Relaxed surfaces of GeInS (P3m1)

Miller indices refer to the conventional cell with roughly a = 4.0 Å, c = 10.9 Å. A slab's termination, or an adsorbate's site, needn't be the most stable one. Unless it was free, the lattice is the bulk crystal's, which may come from another functional.

A (0001) slab (2 Ge, 2 In and 2 S atoms), relaxed in r2SCAN+rVV10 with the first 2 atoms held:
6
Lattice="3.9576 0 0 -1.9788 3.4274 0 0 0 22.6916" pbc="T T F"
Ge 1.979 1.142 10.982
Ge 0 2.285 11.792
In 0 2.285 7.168
S 1.979 1.142 8.732
In 0 2.285 14.406
S 0 0 15.518

A (10-15) slab (12 Ge, 12 In and 12 S atoms), relaxed in r2SCAN+rVV10 with the first 18 atoms held:
36
Lattice="3.9576 0 0 1.9788 20.6903 0 0 0 30.2197" pbc="T T F"
Ge 1.979 1.524 12.888
Ge 3.958 2.924 12.919
In 1.979 15.347 12.932
S 1.979 18.114 12.944
In 1.979 7.227 13.163
S 3.958 8.799 13.447
Ge 1.979 0.086 14.839
Ge 1.979 19.375 14.808
In 3.958 12.508 14.852
S 3.958 15.276 14.865
In 3.958 4.389 15.083
S 1.979 5.96 15.368
Ge 3.958 16.537 16.729
In 1.979 9.67 16.773
S 1.979 12.437 16.785
Ge 1.979 17.937 16.76
In 1.979 1.55 17.004
S 3.958 3.122 17.288
In 1.979 2.625 7.316
S 3.958 2.996 9.141
In 3.958 0.195 9.183
Ge 3.958 4.417 10.937
Ge 1.979 5.799 10.932
S 1.979 0.194 11.049
In 3.958 18.104 11.028
S 3.958 9.162 18.383
Ge 1.979 13.646 18.713
Ge 3.958 15.059 18.665
In 1.979 19.425 18.912
S 1.979 0.287 19.214
Ge 1.979 11.763 20.313
Ge 3.958 10.254 20.45
In 3.958 16.623 20.749
S 1.979 18.158 21.131
In 1.979 13.668 22.072
S 3.958 15.1 22.828

A (01-12) slab (10 Ge, 10 In and 10 S atoms), relaxed in r2SCAN+rVV10 with the first 11 atoms held:
30
Lattice="3.9576 0 0 0 13.4686 0 0 0 28.6826" pbc="T T F"
In 1.979 6.647 11.741
In 0 12.142 12.473
S 1.979 0.599 12.662
Ge 1.979 4.397 13.071
S 1.979 8.77 13.139
Ge 0 4.281 14.467
In 0 8.391 14.691
In 1.979 0.418 15.423
S 0 2.343 15.612
Ge 0 6.141 16.021
S 0 10.515 16.09
Ge 1.979 2.687 6.456
S 1.979 4.93 7.401
S 0 12.927 7.537
Ge 0 1.69 7.767
In 0 4.882 8.982
In 1.979 12.507 9.331
Ge 0 2.509 10.085
S 0 7.109 10.23
Ge 1.979 2.53 11.474
Ge 1.979 5.946 17.418
In 1.979 10.127 17.599
In 0 2.144 18.415
S 1.979 4.117 18.698
Ge 1.979 7.87 18.883
S 1.979 11.837 19.44
Ge 0 7.864 20.287
In 0 10.63 20.669
In 1.979 4.384 21.55
S 0 6.303 21.802
